Relaxed crystal structures

Fe2TiO5 (Cmcm), relaxed in r2SCAN+U:
{"group": "Cmcm", "cell": {"a": 3.734, "b": 9.875, "c": 9.945}, "sites": [["Fe", "8f", 0, 0.14, 0.0623], ["Ti", "4c", 0, 0.8191, 0.25], ["O", "4c", 0, 0.2527, 0.25], ["O", "8f", 0, 0.0474, 0.6188], ["O", "8f", 0, 0.3063, 0.5783]]}

Fe4Ti2O9 (Cc), relaxed in r2SCAN+U:
{"group": "Cc", "cell": {"a": 9.684, "b": 5.086, "c": 12.725, "beta": 93.93}, "sites": [["Fe", "4a", 0, 0.0061, 0], ["Fe", "4a", 0.0555, 0.0017, 0.2379], ["Fe", "4a", 0.1686, 0.4892, 0.832], ["Fe", "4a", 0.3406, -0.0125, 0.6649], ["Ti", "4a", 0.2189, 0.4895, 0.5707], ["Ti", "4a", 0.3863, 0.0024, 0.3955], ["O", "4a", 0.019, 0.1885, 0.8665], ["O", "4a", 0.0783, 0.3472, 0.4776], ["O", "4a", 0.1388, 0.1827, 0.0962], ["O", "4a", 0.191, 0.2959, 0.6889], ["O", "4a", 0.245, 0.1325, 0.3085], ["O", "4a", 0.3121, 0.3283, 0.9356], ["O", "4a", 0.3573, 0.1987, 0.5215], ["O", "4a", 0.409, 0.3731, 0.1356], ["O", "4a", 0.481, 0.1579, 0.7739]]}

Fe2Ti2O7 (C2/m), relaxed in r2SCAN+U:
{"group": "C2/m", "cell": {"a": 6.25, "b": 8.59, "c": 5.131, "beta": 100.99}, "sites": [["Fe", "4g", 0, 0.3132, 0], ["Ti", "4i", 0.2545, 0, 0.3928], ["O", "2c", 0, 0, 0.5], ["O", "4i", 0.4364, 0, 0.7383], ["O", "8j", 0.2259, 0.1796, 0.1964]]}

MnTiO3 (R-3), relaxed in r2SCAN+U:
{"group": "R-3", "cell": {"a": 5.143, "c": 14.29}, "sites": [["Mn", "6c", 0, 0, 0.1408], ["Ti", "6c", 0, 0, 0.3525], ["O", "18f", 0.015, 0.3775, 0.9227]]}

Fe7Ti5O18 (P1), relaxed in r2SCAN+U:
{"group": "P1", "cell": {"a": 5.544, "b": 7.494, "c": 8.835, "alpha": 112.75, "beta": 105.99, "gamma": 96.18}, "sites": [["Fe", "1a", 0, 0, 0], ["Fe", "1a", -0.0015, 0.509, 0.0078], ["Fe", "1a", 0.2341, 0.8812, 0.3364], ["Fe", "1a", 0.3256, 0.833, 0.6626], ["Fe", "1a", 0.5762, 0.2083, 0.0042], ["Fe", "1a", 0.6563, 0.1744, 0.3355], ["Fe", "1a", 0.9024, 0.5516, 0.6688], ["Ti", "1a", 0.2337, 0.3718, 0.3346], ["Ti", "1a", 0.3235, 0.3404, 0.673], ["Ti", "1a", 0.5821, 0.7189, 0.0042], ["Ti", "1a", 0.6517, 0.6736, 0.3346], ["Ti", "1a", 0.9083, 0.0499, 0.6703], ["O", "1a", -0.0145, 0.3146, 0.1146], ["O", "1a", 0.0065, 0.3274, 0.7558], ["O", "1a", 0.0247, 0.3436, 0.46], ["O", "1a", 0.2208, 0.0431, 0.8725], ["O", "1a", 0.2103, 0.0631, 0.5786], ["O", "1a", 0.2525, 0.0857, 0.2309], ["O", "1a", 0.3331, 0.6388, 0.7851], ["O", "1a", 0.3482, 0.6535, 0.428], ["O", "1a", 0.3783, 0.6852, 0.1357], ["O", "1a", 0.5487, 0.3905, 0.232], ["O", "1a", 0.5215, 0.374, 0.5417], ["O", "1a", 0.5628, 0.3994, 0.8952], ["O", "1a", 0.6548, 0.9749, 0.4516], ["O", "1a", 0.6765, 0.9967, 0.0911], ["O", "1a", 0.7055, 0.0195, 0.8024], ["O", "1a", 0.8684, 0.7141, 0.2156], ["O", "1a", 0.8852, 0.7145, 0.9168], ["O", "1a", 0.8978, 0.7432, 0.559]]}

Fe6GaTi5O18 (P1), relaxed in r2SCAN+U:
{"group": "P1", "cell": {"a": 5.533, "b": 7.48, "c": 8.841, "alpha": 113.05, "beta": 105.97, "gamma": 95.97}, "sites": [["Fe", "1a", 0, 0, 0], ["Fe", "1a", -0.0037, 0.5081, 0.0086], ["Fe", "1a", 0.2328, 0.8796, 0.3368], ["Fe", "1a", 0.3241, 0.831, 0.6633], ["Ga", "1a", 0.5763, 0.2073, 0.0011], ["Fe", "1a", 0.6554, 0.1731, 0.34], ["Fe", "1a", 0.9007, 0.5511, 0.67], ["Ti", "1a", 0.2287, 0.3685, 0.3345], ["Ti", "1a", 0.3234, 0.3396, 0.675], ["Ti", "1a", 0.5813, 0.7229, 0.0076], ["Ti", "1a", 0.649, 0.6682, 0.3335], ["Ti", "1a", 0.9076, 0.0486, 0.6704], ["O", "1a", -0.0226, 0.3133, 0.1143], ["O", "1a", 0.005, 0.3268, 0.7566], ["O", "1a", 0.0234, 0.3434, 0.4615], ["O", "1a", 0.2236, 0.0428, 0.872], ["O", "1a", 0.2076, 0.0616, 0.5778], ["O", "1a", 0.2481, 0.0842, 0.2313], ["O", "1a", 0.3323, 0.638, 0.7874], ["O", "1a", 0.3474, 0.6506, 0.4276], ["O", "1a", 0.376, 0.6848, 0.137], ["O", "1a", 0.546, 0.3841, 0.2261], ["O", "1a", 0.5192, 0.3736, 0.5425], ["O", "1a", 0.5616, 0.3949, 0.8966], ["O", "1a", 0.6524, 0.9725, 0.4534], ["O", "1a", 0.6696, 1.0005, 0.0905], ["O", "1a", 0.7042, 0.0195, 0.8039], ["O", "1a", 0.8654, 0.7146, 0.216], ["O", "1a", 0.8822, 0.7141, 0.918], ["O", "1a", 0.8962, 0.7404, 0.5586]]}

CoTi2O5 (Cmcm), relaxed in r2SCAN+U:
{"group": "Cmcm", "cell": {"a": 3.725, "b": 9.754, "c": 10.114}, "sites": [["Co", "4c", 0, 0.1906, 0.25], ["Ti", "8f", 0, 0.1337, 0.5673], ["O", "4c", 0, 0.786, 0.25], ["O", "8f", 0, 0.0466, 0.1114], ["O", "8f", 0, 0.3137, 0.0599]]}

CrTi2O5 (P-1), relaxed in r2SCAN+U:
{"group": "P-1", "cell": {"a": 5.026, "b": 5.701, "c": 7.045, "alpha": 70.37, "beta": 89.69, "gamma": 64.16}, "sites": [["Cr", "1a", 0, 0, 0], ["Cr", "1b", 0, 0, 0.5], ["Ti", "2i", 0.3601, 0.2704, 0.2731], ["Ti", "2i", 0.3753, 0.2655, 0.7734], ["O", "2i", 0.0484, 0.6176, 0.1532], ["O", "2i", 0.1923, 0.0079, 0.2483], ["O", "2i", 0.2553, 0.1692, 0.5428], ["O", "2i", 0.3463, 0.6326, 0.6559], ["O", "2i", 0.4126, 0.8533, 0.9346]]}

AlTi2O5 (Cmcm), relaxed in r2SCAN+U:
{"group": "Cmcm", "cell": {"a": 3.713, "b": 9.852, "c": 9.542}, "sites": [["Al", "4c", 0, 0.1889, 0.25], ["Ti", "8f", 0, 0.1312, 0.5737], ["O", "4c", 0, 0.7397, 0.25], ["O", "8f", 0, 0.0558, 0.1165], ["O", "8f", 0, 0.3128, 0.085]]}

Ga2Ti2O7 (C2/m), relaxed in r2SCAN+U:
{"group": "C2/m", "cell": {"a": 6.298, "b": 8.372, "c": 5.145, "beta": 103.02}, "sites": [["Ga", "4g", 0, 0.3158, 0], ["Ti", "4i", 0.2485, 0, 0.3936], ["O", "2c", 0, 0, 0.5], ["O", "4i", 0.4418, 0, 0.7441], ["O", "8j", 0.2184, 0.1829, 0.1983]]}

Ga2Ti2O7 (P-1), relaxed in r2SCAN+U:
{"group": "P-1", "cell": {"a": 5.021, "b": 5.317, "c": 4.994, "alpha": 101.58, "beta": 94.99, "gamma": 101.75}, "sites": [["Ga", "2i", 0.6433, 0.2434, -0.0255], ["Ti", "2i", 0.1997, 0.3061, 0.4371], ["O", "1b", 0, 0, 0.5], ["O", "2i", 0.5373, 0.3804, 0.689], ["O", "2i", -0.0886, 0.4313, 0.2529], ["O", "2i", 0.3253, 0.106, 0.1265]]}
